Relaxed point defects in CdAl4As4S (Cm)

Each is one defect in a periodic cell, named by the atoms that it adds and removes. Nearby atoms may have rearranged, and its site needn't be the most stable one. Unless it was free, the lattice is the bulk crystal's, which may come from another functional.

Cd in place of one As atom (Al20As19Cd6S5, charge +3), relaxed in r2SCAN:
50
Lattice="-4.8127 0 8.6299 -6.6709 10.0596 -0.0297 -6.6709 -10.0596 -0.0297" pbc="T T T"
Cd -6.651 -6.038 0.001
Cd -6.683 6.052 0.014
As -10.786 -4.106 0.328
As -10.758 4.107 0.345
As -4.021 -1.986 0.418
As -4.023 1.985 0.42
Cd -9.489 -0.003 0.753
Al -10.279 -6.082 1.704
Al -3.562 -0.001 1.746
Al -10.278 6.087 1.714
Al -10.195 -2.512 1.979
Al -10.215 2.477 1.961
As -7.92 -6.022 2.232
As -7.848 -1.972 2.199
As -7.869 1.975 2.189
As -14.523 0.004 2.278
As -7.929 6.027 2.262
Al -7.306 -7.998 3.481
Al -7.297 -4.056 3.493
Al -7.263 0.004 3.538
Al -7.293 4.053 3.498
Al -7.3 8.014 3.497
As -4.872 -4.01 3.859
As -11.546 -2.033 3.905
As -4.836 0 3.856
As -11.554 2.03 3.895
As -4.868 4.008 3.858
Al -10.933 -4.076 5.147
Al -4.255 -2.008 5.115
Al -10.845 0.002 5.083
Al -4.249 2.005 5.114
Al -10.927 4.072 5.142
As -8.516 -8.028 5.643
As -8.517 -4.03 5.627
As -8.511 4.019 5.628
As -8.472 0.001 5.651
As -8.523 8.019 5.654
Al -14.428 -0.002 6.675
Al -14.462 -4.043 6.823
Al -14.46 4.034 6.82
Al -7.826 -2.035 6.856
Al -7.819 2.03 6.862
S -12.136 0.001 7.009
S -12.176 -4.042 7.083
S -5.497 -2.036 7.071
S -5.489 2.04 7.07
S -12.17 4.046 7.077
Cd -11.356 -2.03 8.532
Cd -11.357 2.046 8.532
Cd -5.197 0.002 8.568

Cd in place of one As atom (Al20As19Cd6S5, charge -1), relaxed in r2SCAN:
50
Lattice="-4.8127 0 8.6299 -6.6709 10.0596 -0.0297 -6.6709 -10.0596 -0.0297" pbc="T T T"
Cd -6.64 -1.993 -0.019
As -10.733 -4.102 0.393
As -4.056 -1.978 0.389
As -4.063 1.978 0.398
As -10.752 4.198 0.382
Cd -10.122 -0.117 0.492
Cd -12.716 0.79 0.552
Al -10.261 -6.094 1.694
Al -3.532 -0.004 1.699
Al -10.586 2.192 1.717
Al -10.243 6.134 1.732
Al -10.263 -2.185 1.857
As -8.108 1.88 2.118
As -7.891 -6.09 2.233
As -14.523 -0.047 2.23
As -7.884 6.003 2.231
As -7.849 -2.141 2.28
Al -7.294 -0.062 3.411
Al -7.384 3.931 3.409
Al -7.335 -8.077 3.518
Al -7.235 -4.116 3.507
Al -7.281 7.99 3.5
As -4.845 -0.012 3.807
As -4.919 3.959 3.833
As -11.537 -2.11 3.931
As -11.569 2.047 3.947
As -11.485 6.016 3.883
Al -10.81 -0.036 5.022
Al -10.946 -4.107 5.138
Al -4.272 1.977 5.123
Al -4.273 -2 5.165
Al -10.91 4.027 5.186
As -8.535 -8.01 5.619
As -8.5 -4.041 5.635
As -8.422 -0.023 5.59
As -8.484 3.991 5.633
As -8.512 8.047 5.616
Al -14.346 0.045 6.721
Al -14.511 -4.018 6.836
Al -7.743 -2.023 6.86
S -12.016 -0.01 6.946
Al -7.774 1.979 6.862
Al -14.493 4.029 6.851
S -12.202 -4.033 7.075
S -5.46 -1.916 7.12
S -5.468 1.988 7.101
S -12.184 4.057 7.115
Cd -11.451 -5.995 8.591
Cd -11.452 1.98 8.589
Cd -11.427 6.152 8.596

Cd in place of one As atom (Al20As19Cd6S5, charge -3), relaxed in r2SCAN:
50
Lattice="-4.8127 0 8.6299 -6.6709 10.0596 -0.0297 -6.6709 -10.0596 -0.0297" pbc="T T T"
Cd -6.595 -5.958 0.025
Cd -6.595 5.981 0.014
As -10.708 -4.024 0.396
As -10.773 -0.001 0.415
As -10.706 4.014 0.4
As -4.032 -2.053 0.462
As -4.004 2.062 0.461
Al -10.274 -6.022 1.748
Al -10.243 -2.013 1.721
Al -3.578 0.001 1.727
Al -10.235 2.002 1.73
Al -10.291 6.026 1.744
As -7.862 -2.022 2.152
As -14.554 -0.005 2.185
As -7.847 1.996 2.163
As -7.928 5.995 2.248
As -7.916 -6.003 2.263
Al -7.322 8.019 3.446
Al -7.309 -8.036 3.45
Al -7.331 -3.986 3.501
Al -7.341 -0.023 3.52
Al -7.331 3.977 3.488
As -11.595 -2.035 3.797
As -4.85 -0.001 3.836
As -11.583 2.016 3.813
As -4.885 -4.039 3.896
As -4.886 4.034 3.89
Al -10.923 -4.004 5.092
Al -4.278 -2.006 5.136
Al -10.934 -0.019 5.114
Al -4.271 2 5.13
Al -10.923 3.994 5.102
As -8.526 -8.071 5.614
As -8.53 8.07 5.618
As -8.515 -4.048 5.669
Cd -8.563 0.019 5.658
As -8.51 4.055 5.664
Al -7.847 -6.064 6.839
Al -7.848 6.064 6.838
Al -7.795 -1.957 6.856
Al -14.561 -0.002 6.858
Al -7.767 1.978 6.865
S -12.192 -4.015 7.026
S -12.298 0.001 7.046
S -12.196 4.008 7.033
S -5.425 -2.102 7.132
S -5.397 2.111 7.135
Cd -11.387 -1.974 8.532
Cd -11.363 1.992 8.543
Cd -4.799 0.004 8.583

Cd in place of one As atom (Al20As19Cd6S5, charge +2, atomic moments summing to 0.4 μB), relaxed in r2SCAN:
50
Lattice="-4.8127 0 8.6299 -6.6709 10.0596 -0.0297 -6.6709 -10.0596 -0.0297" pbc="T T T"
Cd -6.617 -6.054 -0.018
Cd -6.629 6.026 0.017
As -10.747 -4.052 0.392
As -4.034 -2.002 0.415
As -4 1.998 0.427
As -10.721 4.059 0.358
Cd -10.528 -0.07 0.481
Al -10.246 -6.058 1.714
Al -3.543 -0.01 1.724
Al -10.259 6.071 1.717
Al -10.259 -2.285 1.98
Al -10.151 2.386 1.951
As -7.881 -6.004 2.214
As -7.877 -1.99 2.226
As -7.832 1.964 2.204
As -14.498 -0.005 2.268
As -7.909 6.023 2.26
Al -7.263 -7.983 3.433
Al -7.283 -4.021 3.477
Al -13.951 -2.053 3.485
Al -7.268 -0.024 3.506
Al -7.285 4.029 3.493
As -4.821 -0.012 3.842
As -4.851 -4.024 3.865
As -11.518 2.022 3.897
As -4.853 4.013 3.862
As -11.554 -2.063 3.995
Al -4.232 -2.014 5.113
Al -10.855 -0.01 5.127
Al -4.237 2 5.092
Al -10.889 4.066 5.146
Al -10.916 -4.09 5.182
As -8.492 -7.97 5.559
As -8.49 -4.029 5.633
As -8.458 0.005 5.651
As -8.475 4.029 5.654
As -8.506 8.038 5.666
Al -14.395 0.084 6.598
Al -14.434 4.039 6.82
Al -14.455 -4.024 6.867
Al -7.814 -2.026 6.863
Al -7.786 2.018 6.874
S -12.161 -4.048 7.116
S -5.478 -2.05 7.073
S -12.137 0.02 7.053
S -5.45 2 7.071
S -12.143 4.03 7.078
Cd -11.402 -2.009 8.597
Cd -5.023 -0.042 8.593
Cd -11.351 2.029 8.568

Cd in place of one As atom (Al20As19Cd6S5, charge -2, atomic moments summing to 0.4 μB), relaxed in r2SCAN:
50
Lattice="-4.8127 0 8.6299 -6.6709 10.0596 -0.0297 -6.6709 -10.0596 -0.0297" pbc="T T T"
Cd -6.588 -5.96 0.009
Cd -6.634 -1.965 0.023
Cd -6.561 5.99 0.007
As -3.992 2.013 0.342
As -10.676 -4.012 0.399
As -10.784 -0.009 0.416
As -10.707 3.993 0.405
As -4.065 -2.072 0.453
Al -10.27 -6.054 1.68
Al -10.26 -2.001 1.749
Al -3.579 -0.01 1.684
Al -10.255 1.987 1.736
Al -10.295 6.009 1.735
As -7.923 -6 2.234
As -14.568 0.006 2.177
As -7.865 2.027 2.187
As -7.929 6.025 2.216
As -7.901 -1.948 2.313
Al -7.312 -8.024 3.434
Al -7.338 8.032 3.441
Al -7.338 -4.002 3.512
Al -7.316 4.03 3.461
Al -7.259 0.107 3.586
As -11.615 -2.037 3.813
As -4.809 0.008 3.841
As -11.593 2.016 3.819
As -4.869 4.03 3.848
As -4.89 -4.046 3.888
Al -10.928 -4.011 5.095
Al -4.275 -2.022 5.135
Al -11.013 -0.016 5.129
Al -4.225 2.02 5.111
Al -10.931 3.995 5.103
As -8.498 -8.076 5.61
As -8.505 4.092 5.626
As -8.534 8.064 5.613
As -8.521 -4.103 5.67
Cd -8.621 -0.046 5.727
Al -7.694 2.036 6.725
Al -14.499 -3.983 6.816
Al -14.498 3.968 6.832
Al -7.783 -2.06 6.869
Al -14.572 -0.011 6.86
S -12.182 -3.996 7.05
S -5.426 -2.112 7.128
S -12.312 -0.017 7.085
S -5.385 2.104 7.099
S -12.176 3.999 7.054
Cd -4.808 -0.005 8.582
Cd -11.373 1.978 8.562

Cd in place of one Al atom (Al19As20Cd6S5, charge -1), relaxed in r2SCAN:
50
Lattice="-4.8127 0 8.6299 -6.6709 10.0596 -0.0297 -6.6709 -10.0596 -0.0297" pbc="T T T"
Cd -6.616 -5.997 0.004
Cd -6.645 -1.982 -0.001
Cd -13.322 0.012 -0.042
Cd -6.647 2.006 -0.002
Cd -6.616 6.021 0.004
As -10.725 -4.032 0.363
As -4.068 -2.011 0.416
As -10.781 0 0.427
As -4.069 2.013 0.417
As -10.725 4.033 0.364
Al -10.285 -6.034 1.695
Al -10.285 -2.036 1.705
Al -3.579 0 1.729
Al -10.286 2.034 1.706
Al -10.284 6.034 1.696
As -7.936 -6.013 2.239
As -14.574 0.001 2.225
As -7.935 6.015 2.239
As -7.92 -2.004 2.26
As -7.921 2.007 2.26
Al -7.314 -8.022 3.467
Al -7.32 -4.011 3.484
Al -7.279 0 3.498
Al -7.319 4.01 3.484
Al -7.311 8.021 3.467
As -11.582 -2.144 3.761
As -11.587 2.152 3.761
As -4.877 -3.987 3.862
As -4.842 0.002 3.856
As -4.877 3.992 3.862
Cd -10.875 0.007 5.042
Al -10.942 -4.052 5.081
Al -4.247 -2 5.133
Al -4.247 2.003 5.133
Al -10.942 4.056 5.083
As -8.508 -8.055 5.642
As -8.52 -4.015 5.639
As -8.52 4.017 5.641
As -8.508 8.059 5.64
As -8.343 0.002 5.68
Al -14.495 -4.028 6.815
Al -14.495 4.031 6.817
Al -7.786 -2.012 6.879
Al -14.514 0.001 6.899
Al -7.785 2.013 6.88
S -12.18 -4.021 7.048
S -12.18 4.03 7.049
S -5.47 -2.037 7.103
S -5.47 2.048 7.104
S -12.278 0.006 7.215

Al in place of one S atom (Al21As20Cd5S4, charge +1), relaxed in r2SCAN:
50
Lattice="-4.8127 0 8.6299 -6.6709 10.0596 -0.0297 -6.6709 -10.0596 -0.0297" pbc="T T T"
Cd -6.621 -6.044 -0.003
Cd -6.617 6.077 0.009
Cd -6.459 -2.263 0.071
Cd -6.6 2.252 0.124
As -10.725 -4.052 0.38
As -3.942 -2.01 0.406
As -4.054 1.986 0.378
As -10.739 4.023 0.425
As -10.944 0.005 0.515
Al -10.257 -6.049 1.7
Al -10.3 -2.031 1.674
Al -3.568 0.005 1.738
Al -10.237 6.028 1.72
Al -10.349 2.001 1.763
As -7.924 -2.002 2.187
As -14.582 0.019 2.247
As -7.894 -6.068 2.254
As -7.969 2.005 2.264
As -7.891 6.072 2.267
Al -7.209 -0.014 3.397
Al -7.319 -4.028 3.456
Al -13.968 -1.975 3.484
Al -13.986 1.992 3.511
Al -7.324 4.049 3.469
As -11.518 -2.049 3.822
As -4.822 -0.007 3.834
As -4.898 4.016 3.824
As -4.876 -4.032 3.851
As -11.549 1.961 3.96
Al -10.617 -0.112 5.032
Al -10.927 -4.053 5.076
Al -4.236 -2.023 5.11
Al -4.304 2.03 5.102
Al -10.943 4.027 5.119
As -8.602 -7.998 5.647
As -8.521 -4.021 5.625
As -15.17 -1.97 5.645
As -8.285 -0.012 5.576
As -8.527 4.047 5.619
Al -14.506 -4.003 6.829
Al -7.76 -2.036 6.83
Al -7.809 2.041 6.822
Al -7.869 -6.024 6.885
S -12.181 -4.033 7.027
Al -12.231 0.041 6.959
Al -14.749 0.109 6.991
S -5.464 -2.034 7.07
S -5.515 2.047 7.076
S -12.212 4.049 7.067
Cd -4.924 0.013 8.622

Al in place of one S atom (Al21As20Cd5S4, charge +3), relaxed in r2SCAN:
50
Lattice="-4.8127 0 8.6299 -6.6709 10.0596 -0.0297 -6.6709 -10.0596 -0.0297" pbc="T T T"
As -10.715 -4.041 0.362
As -4.057 -2.002 0.371
As -4.045 2.003 0.38
As -10.717 4.038 0.354
As -10.86 -0.001 0.488
Al -8.384 -0.011 0.651
Al -10.265 -6.039 1.678
Al -3.564 -0.006 1.681
Al -10.274 6.043 1.663
Al -10.299 -2.105 1.761
Al -10.308 2.106 1.754
As -7.863 -1.959 2.134
As -7.866 1.967 2.133
As -7.896 -6.068 2.186
As -14.534 -0.002 2.187
As -7.907 6.066 2.186
Al -7.257 -4.098 3.425
Al -7.255 4.108 3.431
Al -7.292 -8.057 3.454
Al -7.222 -0.003 3.503
Al -7.294 8.049 3.453
As -4.845 -4.027 3.823
As -4.8 -0.001 3.832
As -4.849 4.017 3.828
As -11.54 -2.043 3.893
As -11.537 2.031 3.893
Al -10.685 -0.008 4.893
Al -10.896 -4.071 5.112
Al -4.244 -2.023 5.086
Al -4.246 2.014 5.093
Al -10.894 4.061 5.11
As -8.493 -8.028 5.618
As -8.47 -4.031 5.576
As -8.466 4.025 5.572
As -8.483 8.017 5.623
As -8.397 -0.004 5.655
Al -14.442 -4.036 6.826
Al -7.769 -2.062 6.848
Al -14.772 -0.002 6.817
Al -7.77 2.054 6.845
Al -14.449 4.03 6.818
S -12.137 -3.942 7.055
S -5.457 -2.06 7.051
S -5.46 2.062 7.056
S -12.137 3.961 7.057
Cd -11.322 -1.688 8.186
Cd -11.333 1.799 8.298
Cd -5.006 0.003 8.527
Cd -11.407 -5.967 8.588
Cd -11.407 5.995 8.593

Al in place of one S atom (Al21As20Cd5S4, charge -1), relaxed in r2SCAN:
50
Lattice="-4.8127 0 8.6299 -6.6709 10.0596 -0.0297 -6.6709 -10.0596 -0.0297" pbc="T T T"
Cd -6.614 -2.076 0.007
Cd -6.653 5.997 -0.025
Cd -6.698 10.012 0.012
Cd -6.578 -6.111 0.074
As -10.828 -0.018 0.425
As -4.052 1.988 0.389
As -10.685 4.042 0.388
As -10.772 -4.001 0.458
As -4.032 -2.039 0.462
Al -10.181 2.006 1.623
Al -3.571 -0.011 1.732
Al -3.635 4.003 1.726
Al -10.211 6.042 1.72
Al -10.305 -1.953 1.823
As -7.772 1.959 1.964
As -7.948 -6.084 2.269
As -7.934 -2.057 2.285
As -14.578 -0.024 2.268
As -7.859 6.037 2.282
Al -7.245 0.013 3.358
Al -7.308 3.948 3.387
Al -7.382 -4.061 3.5
Al -13.965 1.983 3.487
Al -14.016 -2.009 3.561
As -11.49 2.112 3.713
As -4.938 -4.024 3.807
As -4.845 0.016 3.839
As -4.902 4.05 3.847
As -11.597 -1.855 4.152
Al -4.379 -2.046 5.094
Al -4.274 2.047 5.103
Al -10.942 4.07 5.057
Al -11.004 -4.025 5.191
Al -10.676 0.413 5.229
As -8.571 -8.034 5.633
As -8.312 0.046 5.573
As -8.521 3.984 5.591
As -8.702 7.949 5.644
As -8.569 -4.028 5.66
Al -12.311 -0.61 6.811
Al -14.693 -0.054 6.795
Al -7.84 -6.039 6.851
Al -7.876 -2.007 6.876
Al -7.74 2.026 6.876
Al -7.882 5.996 6.896
S -12.189 4.011 7.007
S -12.258 -4.255 7.1
S -5.563 -2.05 7.085
S -5.445 1.989 7.102
Cd -11.316 1.66 8.079

Al in place of one S atom (Al21As20Cd5S4, charge -3), relaxed in r2SCAN:
50
Lattice="-4.8127 0 8.6299 -6.6709 10.0596 -0.0297 -6.6709 -10.0596 -0.0297" pbc="T T T"
Cd -6.619 -6.052 -0.001
Cd -6.615 6.041 0.003
Cd -6.695 10.047 0.02
As -10.708 -4.062 0.363
As -10.832 -0.033 0.403
As -10.714 4.013 0.363
As -4.057 -2.055 0.452
As -4.012 2.006 0.465
Al -10.236 -6.062 1.708
Al -10.239 -2.046 1.663
Al -3.58 -0.031 1.736
Al -10.235 1.99 1.655
Al -10.245 6.017 1.697
As -7.875 2.013 2.235
As -7.889 -6.055 2.278
As -7.885 -2.052 2.255
As -14.589 -0.028 2.271
As -7.898 6.008 2.27
Al -7.279 -0.016 3.446
Al -7.337 -4.028 3.503
Al -13.964 -2.042 3.496
Al -13.957 1.979 3.5
Al -7.338 3.981 3.499
As -11.512 -2.075 3.748
As -11.502 2.004 3.746
As -4.897 -4.068 3.835
As -4.856 -0.025 3.849
As -4.898 4.01 3.834
Al -10.86 -0.041 5.027
Al -10.969 -4.042 5.09
Al -4.307 -2.07 5.101
Al -4.293 2.019 5.105
Al -10.97 3.975 5.091
As -8.595 -8.056 5.633
As -8.557 -4.04 5.648
As -8.428 -0.023 5.585
As -8.557 3.982 5.649
As -8.61 7.983 5.622
Al -14.562 -0.05 6.844
Al -14.504 4.001 6.809
Al -7.839 5.994 6.831
Al -7.867 -2.02 6.881
Al -7.858 1.967 6.882
S -12.217 -4.165 7.015
Al -12.176 0.02 7.017
S -12.209 4.139 7.023
S -5.535 -2.022 7.076
S -5.53 1.985 7.08
Cd -11.483 -1.838 8.525
Cd -11.425 1.845 8.531

Al in place of one S atom (Al21As20Cd5S4, charge +2, atomic moments summing to 0.4 μB), loosely relaxed in r2SCAN:
50
Lattice="-4.8127 0 8.6299 -6.6709 10.0596 -0.0297 -6.6709 -10.0596 -0.0297" pbc="T T T"
Cd -6.58 6.002 -0.009
As -4.138 -1.995 0.339
As -10.695 -4.061 0.356
As -4.043 1.982 0.364
As -10.716 4.016 0.38
As -10.925 -0.024 0.526
Al -8.44 -0.024 0.651
Al -10.257 -6.062 1.674
Al -3.632 -3.998 1.677
Al -3.565 -0.034 1.673
Al -10.261 -2.126 1.763
Al -10.338 2.068 1.801
As -7.797 -1.969 2.034
As -7.875 1.95 2.139
As -7.887 -6.077 2.209
As -14.546 -0.004 2.204
As -7.93 6.075 2.195
Al -7.278 -4.072 3.427
Al -13.934 -2.011 3.437
Al -7.279 4.095 3.425
Al -7.207 -0.047 3.474
Al -13.934 1.992 3.455
As -4.853 -4.027 3.831
As -4.789 -0.013 3.828
As -4.861 3.993 3.819
As -11.507 -2.053 3.859
As -11.517 1.95 3.964
Al -10.916 -4.076 5.096
Al -4.218 -2.024 5.097
Al -4.241 1.999 5.1
Al -10.91 4.034 5.099
Al -10.77 -0.103 5.177
As -8.485 -4.024 5.587
As -15.125 -2.018 5.617
As -8.358 -0.013 5.606
As -15.16 2.015 5.61
As -8.475 4.023 5.574
Al -14.42 -4.036 6.816
Al -7.766 2.028 6.819
Al -14.468 4.03 6.826
Al -7.763 -2.042 6.855
Al -14.696 0.01 6.9
S -12.124 -3.908 7.052
S -5.443 -2.066 7.061
S -5.458 2.079 7.065
S -12.149 3.984 7.058
Cd -11.261 -1.347 7.721
Cd -11.357 1.843 8.321
Cd -5.033 0.008 8.535
Cd -11.408 -5.912 8.597

Al in place of one S atom (Al21As20Cd5S4, charge -2, atomic moments summing to 0.4 μB), relaxed in r2SCAN:
50
Lattice="-4.8127 0 8.6299 -6.6709 10.0596 -0.0297 -6.6709 -10.0596 -0.0297" pbc="T T T"
Cd -0.04 -0.022 0.019
Cd -6.58 -1.68 0.069
Cd -6.566 1.662 0.056
As -10.738 -4.068 0.348
As -10.85 -0.03 0.394
As -10.732 4.016 0.357
As -4.008 -2.053 0.46
As -4.003 1.999 0.459
Al -10.271 -2.051 1.644
Al -10.271 1.993 1.64
Al -10.255 -6.046 1.71
Al -3.549 -0.03 1.747
Al -10.25 6 1.709
As -7.897 6.011 2.246
As -7.899 -6.055 2.251
As -7.926 -2.05 2.277
As -14.563 -0.026 2.262
As -7.92 1.995 2.261
Al -7.342 -4.044 3.492
Al -7.289 -0.027 3.467
Al -13.961 1.988 3.477
Al -7.336 3.995 3.478
Al -7.291 8.019 3.512
As -11.51 -2.067 3.749
As -11.508 2.023 3.742
As -4.907 -4.077 3.843
As -4.861 -0.024 3.842
As -4.907 4.026 3.844
Al -10.813 -0.016 4.974
Al -10.961 -4.027 5.102
Al -4.311 -2.071 5.095
Al -4.307 2.022 5.094
Al -10.953 3.977 5.099
As -8.607 -8.037 5.604
As -8.54 -4.049 5.649
As -8.415 -0.016 5.612
As -8.529 3.996 5.64
As -8.61 7.989 5.607
Al -14.635 -0.017 6.821
Al -14.5 3.99 6.812
Al -7.827 6.016 6.835
Al -7.849 -2.032 6.876
Al -12.217 -0.034 6.932
Al -7.835 1.987 6.878
S -12.199 -4.009 7.046
S -12.192 3.953 7.046
S -5.527 -2.06 7.076
S -5.517 2.015 7.079
Cd -11.446 -5.982 8.599
Cd -11.454 5.951 8.59

Al in place of one Cd atom (Al21As20Cd4S5, charge +1), relaxed in r2SCAN:
50
Lattice="-4.8127 0 8.6299 -6.6709 10.0596 -0.0297 -6.6709 -10.0596 -0.0297" pbc="T T T"
Cd -6.613 -6.002 0.009
Cd -6.635 -2.009 -0.021
Cd -6.634 2.028 -0.019
Cd -6.612 6.02 0.01
As -10.916 -0.001 0.344
As -10.728 -4.027 0.389
As -4.076 -2.019 0.44
As -4.076 2.017 0.44
As -10.728 4.027 0.386
Al -10.27 -6.037 1.729
Al -10.304 -2.011 1.7
Al -3.58 -0.001 1.713
Al -10.308 2.01 1.699
Al -10.27 6.035 1.728
As -14.491 -0.001 2.047
As -7.908 -6.018 2.248
As -7.933 -1.991 2.223
As -7.937 1.991 2.22
As -7.908 6.021 2.246
Al -7.278 -8.044 3.429
Al -7.279 8.04 3.432
Al -7.314 -3.999 3.478
Al -7.304 0 3.466
Al -7.315 3.997 3.474
As -11.535 -2.014 3.845
As -11.535 2.014 3.845
As -4.874 -4.002 3.903
As -4.849 0.002 3.854
As -4.876 4.003 3.903
Al -10.92 -4.027 5.114
Al -4.23 -1.981 5.145
Al -10.944 0 5.117
Al -4.231 1.982 5.147
Al -10.918 4.026 5.115
As -8.488 -8.053 5.601
As -8.511 0.002 5.636
As -8.487 4.002 5.65
As -8.488 8.053 5.604
As -8.489 -4 5.652
Al -14.49 -4.029 6.829
Al -14.52 0 6.819
Al -14.489 4.029 6.827
Al -7.838 -1.981 6.902
Al -7.835 1.984 6.903
S -12.177 -4.038 7.059
S -12.21 0.003 7.071
S -12.176 4.044 7.059
S -5.453 -1.854 7.196
S -5.45 1.859 7.198
Al -4.806 0 8.556

S in place of one As atom (Al40As39Cd10S11, charge +1), relaxed in r2SCAN:
100
Lattice="-13.3419 0 -0.0593 1.8583 10.0596 8.6596 -1.8583 10.0596 -8.6596" pbc="T T T"
Cd -1.919 10.055 -8.646
S -12.578 10.064 -8.263
Al -12.116 8.055 -6.948
Al -5.449 10.063 -6.919
Al -12.114 12.07 -6.948
As -9.767 8.068 -6.435
As -3.072 10.058 -6.361
As -9.766 12.049 -6.433
Al -9.182 6.038 -5.181
Al -9.157 10.059 -5.165
Al -9.18 14.08 -5.18
Al -2.498 8.028 -5.138
Al -2.498 12.089 -5.138
As -6.743 6.039 -4.788
As -13.399 8.064 -4.84
As -6.719 10.058 -4.787
As -13.398 12.051 -4.842
As -6.741 14.077 -4.788
Al -12.787 6.035 -3.567
Al -12.787 14.081 -3.568
Al -6.124 8.044 -3.518
Al -12.784 10.058 -3.547
Al -6.124 12.073 -3.518
As -3.706 4.027 -2.984
As -10.376 6.043 -3.018
As -3.705 8.05 -2.988
As -10.369 10.06 -3.013
As -3.705 12.07 -2.988
As -10.375 14.076 -3.018
As -3.706 16.093 -2.984
Al -9.688 4.037 -1.785
Al -3.026 6.04 -1.754
Al -9.688 8.049 -1.777
Al -3.021 10.06 -1.752
Al -9.688 12.071 -1.777
Al -3.026 14.08 -1.754
Al -9.689 16.084 -1.785
S -7.377 4.041 -1.561
S -0.704 6.059 -1.562
S -7.372 8.054 -1.566
S -7.372 12.062 -1.567
S -0.705 14.056 -1.564
S -7.378 16.075 -1.561
S -0.686 2.007 -1.533
S -0.7 10.058 -1.55
S -0.687 18.106 -1.535
Cd -6.598 2.038 -0.02
Cd -13.327 4.059 -0.046
Cd -6.626 6.056 0.006
Cd -13.307 8.053 -0.034
Cd -6.627 10.056 0.002
Cd -13.307 12.06 -0.035
Cd -6.625 14.057 0.006
Cd -13.328 16.053 -0.047
Cd -6.598 18.075 -0.022
As -4.046 2.018 0.435
As -10.757 3.997 0.391
As -4.065 6.042 0.433
As -10.745 8.042 0.4
As -4.066 10.063 0.432
As -10.745 12.084 0.4
As -4.065 14.084 0.434
As -10.758 16.129 0.391
As -4.047 18.109 0.435
Al -3.601 4.034 1.749
Al -10.274 6.028 1.719
Al -10.28 10.062 1.714
Al -10.275 14.097 1.719
Al -3.602 16.092 1.75
Al -3.605 8.054 1.75
Al -3.605 12.072 1.75
As -1.24 4.027 2.279
As -7.919 6.038 2.264
As -1.245 8.046 2.281
As -7.921 10.058 2.255
As -1.245 12.069 2.281
As -7.919 14.078 2.263
As -1.24 16.088 2.278
Al -0.649 6.04 3.516
Al -7.318 8.058 3.498
Al -0.66 10.058 3.514
Al -7.317 12.059 3.497
Al -0.649 14.077 3.516
As -11.553 6.032 3.84
As -11.561 10.057 3.84
As -11.552 14.083 3.841
As -4.884 8.047 3.884
As -4.883 12.069 3.884
Al -4.271 6.031 5.141
Al -10.944 8.048 5.095
Al -10.944 12.067 5.096
Al -4.271 14.087 5.141
Al -4.288 10.059 5.154
As -8.535 8.052 5.678
As -1.86 10.06 5.682
As -8.535 12.068 5.677
Al -1.166 8.049 6.903
Al -7.849 10.061 6.886
Al -1.165 12.072 6.903
S -5.554 10.059 7.13

As in place of one S atom (Al40As41Cd10S9, charge -1), relaxed in r2SCAN:
100
Lattice="-13.3419 0 -0.0593 1.8583 10.0596 8.6596 -1.8583 10.0596 -8.6596" pbc="T T T"
Cd -15.148 10.059 -8.704
As -12.583 10.064 -8.279
Al -5.438 10.063 -6.922
As -9.76 8.049 -6.433
As -3.081 10.059 -6.387
As -9.76 12.067 -6.433
Al -9.168 6.041 -5.188
Al -9.149 10.058 -5.192
Al -9.17 14.077 -5.189
Al -2.49 8.05 -5.136
Al -2.491 12.069 -5.137
As -13.388 8.037 -4.86
As -13.389 12.08 -4.859
As -6.736 6.031 -4.805
As -6.72 10.059 -4.805
As -6.737 14.086 -4.806
Al -12.801 6.039 -3.564
Al -12.764 10.059 -3.588
Al -12.802 14.079 -3.564
Al -6.123 8.037 -3.539
Al -6.125 12.08 -3.54
As -3.71 4.033 -2.983
As -10.378 6.045 -3.034
As -3.728 8.044 -2.995
As -10.338 10.06 -3.048
As -3.73 12.08 -2.996
As -10.378 14.076 -3.034
As -3.711 16.091 -2.985
Al -9.694 4.037 -1.805
Al -3.015 6.047 -1.762
Al -9.698 8.056 -1.787
Al -9.7 12.065 -1.787
Al -3.017 14.077 -1.763
Al -9.695 16.084 -1.805
Al -3.047 10.063 -1.749
S -0.7 2.004 -1.553
S -7.375 4.03 -1.584
S -0.704 5.987 -1.555
S -7.375 8.043 -1.586
S -7.376 12.075 -1.586
S -0.705 14.132 -1.556
S -7.375 16.088 -1.585
S -0.701 18.116 -1.553
As -0.681 10.058 -1.517
Cd -13.314 8.091 -0.08
Cd -13.316 12.027 -0.08
Cd -6.617 2.016 -0.026
Cd -13.298 4.019 -0.043
Cd -6.62 6.042 -0.018
Cd -6.662 10.058 -0.009
Cd -6.621 14.073 -0.019
Cd -13.3 16.098 -0.043
Cd -6.617 18.1 -0.026
As -4.055 2.016 0.422
As -10.73 4.036 0.379
As -4.058 6.047 0.425
As -10.735 8.04 0.399
As -4.115 10.065 0.437
As -10.737 12.086 0.4
As -4.059 14.081 0.425
As -10.731 16.09 0.378
As -4.055 18.111 0.422
Al -10.266 2.027 1.689
Al -3.587 4.033 1.734
Al -10.258 6.046 1.701
Al -3.583 8.064 1.737
Al -10.283 10.063 1.698
Al -3.583 12.064 1.739
Al -10.259 14.079 1.701
Al -3.586 16.093 1.735
Al -10.266 18.098 1.688
As -7.901 6.029 2.243
As -7.901 14.089 2.242
As -1.23 4.02 2.28
As -1.225 8.033 2.28
As -7.929 10.059 2.255
As -1.225 12.085 2.282
As -1.23 16.098 2.281
Al -0.644 6.039 3.517
Al -7.309 8.046 3.473
Al -0.648 10.059 3.499
Al -7.309 12.072 3.473
Al -0.644 14.08 3.518
As -11.541 6.033 3.826
As -11.551 10.059 3.836
As -11.541 14.085 3.827
As -4.872 8.048 3.864
As -4.873 12.07 3.866
Al -4.264 6.035 5.124
Al -10.938 8.045 5.091
Al -4.262 10.059 5.127
Al -10.939 12.073 5.091
Al -4.263 14.084 5.125
As -8.518 8.044 5.631
As -8.518 12.077 5.631
As -1.847 10.061 5.668
Al -1.161 8.047 6.892
Al -7.833 10.061 6.856
Al -1.161 12.076 6.892
S -5.514 10.059 7.078
